Relaxed crystal structures

CuAlSi2As4 (Pc), relaxed in r2SCAN:
{"group": "Pn", "cell": {"a": 7.819, "b": 6.705, "c": 6.434, "beta": 89.94}, "sites": [["Cu", "2a", 0.625, 0.8381, 0], ["Al", "2a", 0.8765, 0.3378, -0.0043], ["Si", "2a", 0.1266, 0.8235, -0.0054], ["Si", "2a", 0.3739, 0.3294, -0.0047], ["As", "2a", 0.6314, 0.8445, 0.367], ["As", "2a", 0.8787, 0.3357, 0.3802], ["As", "2a", 0.1191, 0.833, 0.365], ["As", "2a", 0.373, 0.3186, 0.3659]]}

CuAl2Si2As5 (C2), relaxed in r2SCAN:
{"group": "C2", "cell": {"a": 5.571, "b": 27.5, "c": 5.596, "beta": 89.93}, "sites": [["Cu", "2a", 0, 0, 0], ["Si", "2b", 0, 0.4993, 0.5], ["Al", "2a", 0, 0.5988, 0], ["Si", "2b", 0, 0.0979, 0.5], ["Cu", "2b", 0, 0.6966, 0.5], ["Si", "2a", 0, 0.1976, 0], ["Al", "2b", 0, 0.2962, 0.5], ["Si", "2a", 0, 0.7959, 0], ["Al", "2a", 0, 0.3995, 0], ["Al", "2b", 0, 0.9028, 0.5], ["As", "4c", 0.245, 0.0474, 0.2557], ["As", "4c", 0.2416, 0.1498, 0.7426], ["As", "4c", 0.7397, 0.2448, 0.7539], ["As", "4c", 0.7366, 0.3472, 0.2466], ["As", "4c", 0.2453, 0.4522, 0.2465]]}

CuAl3SiAs4Se (P1), relaxed in r2SCAN:
{"group": "P1", "cell": {"a": 6.827, "b": 6.866, "c": 5.616, "alpha": 65.89, "beta": 65.76, "gamma": 79.98}, "sites": [["Cu", "1a", 0, 0, 0], ["Al", "1a", 0.2019, 0.4183, 0.1874], ["Al", "1a", 0.4166, 0.8027, 0.3993], ["Al", "1a", 0.6218, 0.2074, 0.5952], ["Si", "1a", 0.8156, 0.6076, 0.7826], ["Se", "1a", 0.31, 0.1065, 0.0468], ["As", "1a", 0.5194, 0.5071, 0.2282], ["As", "1a", 0.7185, 0.9042, 0.4492], ["As", "1a", 0.9177, 0.3058, 0.6574], ["As", "1a", 0.1008, 0.7156, 0.8343]]}

CuAl3SiAs4Te (P1), relaxed in r2SCAN:
{"group": "P1", "cell": {"a": 6.926, "b": 6.975, "c": 5.699, "alpha": 66, "beta": 65.9, "gamma": 80.18}, "sites": [["Cu", "1a", 0, 0, 0], ["Al", "1a", 0.2119, 0.4348, 0.2035], ["Al", "1a", 0.4348, 0.7895, 0.4258], ["Al", "1a", 0.6507, 0.2125, 0.5783], ["Si", "1a", 0.8296, 0.6103, 0.7901], ["Te", "1a", 0.3181, 0.106, 0.0528], ["As", "1a", 0.538, 0.5105, 0.2323], ["As", "1a", 0.736, 0.9013, 0.4558], ["As", "1a", 0.9295, 0.3128, 0.6635], ["As", "1a", 0.1116, 0.7164, 0.844]]}

CuAl2Si2As5 (P1), relaxed in r2SCAN:
{"group": "P1", "cell": {"a": 6.821, "b": 6.781, "c": 5.572, "alpha": 65.79, "beta": 65.88, "gamma": 80.64}, "sites": [["Cu", "1a", 0, 0, 0], ["Al", "1a", 0.2019, 0.4002, 0.1832], ["Al", "1a", 0.4098, 0.8058, 0.3971], ["Si", "1a", 0.6086, 0.1978, 0.6105], ["Si", "1a", 0.8091, 0.5996, 0.7945], ["As", "1a", 0.3046, 0.0955, 0.0341], ["As", "1a", 0.514, 0.4926, 0.2473], ["As", "1a", 0.7159, 0.905, 0.4532], ["As", "1a", 0.9043, 0.298, 0.6557], ["As", "1a", 0.0956, 0.7097, 0.8413]]}

CuAl2Si2As5 (P1), relaxed in r2SCAN:
{"group": "P1", "cell": {"a": 18.852, "b": 6.779, "c": 5.584, "alpha": 65.67, "beta": 81.49, "gamma": 86.98}, "sites": [["Si", "1a", 0, 0, 0], ["Cu", "1a", 0.0663, 0.3978, 0.2805], ["Al", "1a", 0.1306, 0.7992, 0.5521], ["Si", "1a", 0.1966, 0.1967, 0.8186], ["Si", "1a", 0.2624, 0.5977, 0.0856], ["Cu", "1a", 0.33, -0.0032, 0.3515], ["Al", "1a", 0.3942, 0.3968, 0.621], ["Si", "1a", 0.4616, 0.7953, 0.8879], ["Si", "1a", 0.5268, 0.1975, 0.153], ["Cu", "1a", 0.5945, 0.5931, 0.4231], ["Al", "1a", 0.6566, -0.0049, 0.6856], ["Si", "1a", 0.7265, 0.3975, 0.9501], ["Al", "1a", 0.7939, 0.7973, 0.2275], ["Al", "1a", 0.8656, 0.1958, 0.49], ["Al", "1a", 0.9319, 0.594, 0.7521], ["As", "1a", 0.0961, 0.1083, 0.1553], ["As", "1a", 0.1643, 0.4882, 0.4348], ["As", "1a", 0.234, 0.9023, 0.7042], ["As", "1a", 0.2926, 0.292, 0.9835], ["As", "1a", 0.3613, 0.7066, 0.2251], ["As", "1a", 0.4291, 0.087, 0.5032], ["As", "1a", 0.4972, 0.4997, 0.7731], ["As", "1a", 0.5575, 0.891, 0.0545], ["As", "1a", 0.6265, 0.3052, 0.2902], ["As", "1a", 0.6929, 0.6873, 0.5787], ["As", "1a", 0.7591, 0.1016, 0.8357], ["As", "1a", 0.8258, 0.4952, 0.0996], ["As", "1a", 0.9009, 0.8978, 0.3535], ["As", "1a", 0.9689, 0.2973, 0.6287], ["As", "1a", 0.0301, 0.6942, 0.9139]]}

CuAl2Si2As5 (C2), relaxed in r2SCAN:
{"group": "C2", "cell": {"a": 12.512, "b": 5.535, "c": 12.381, "beta": 89.23}, "sites": [["Al", "2a", 0, 0, 0], ["Si", "4c", 0.2016, 0.4988, 0.0993], ["Cu", "4c", 0.4003, -0.0015, 0.1974], ["Si", "4c", 0.6011, 0.4938, 0.2947], ["Al", "4c", 0.803, -0.0036, 0.3965], ["Al", "2b", 0, 0.5131, 0.5], ["As", "4c", 0.8491, 0.7414, 0.0517], ["As", "4c", 0.0497, 0.2599, 0.1518], ["As", "4c", 0.2534, 0.7553, 0.2459], ["As", "4c", 0.4528, 0.25, 0.3404], ["As", "4c", 0.6509, 0.7408, 0.4453]]}
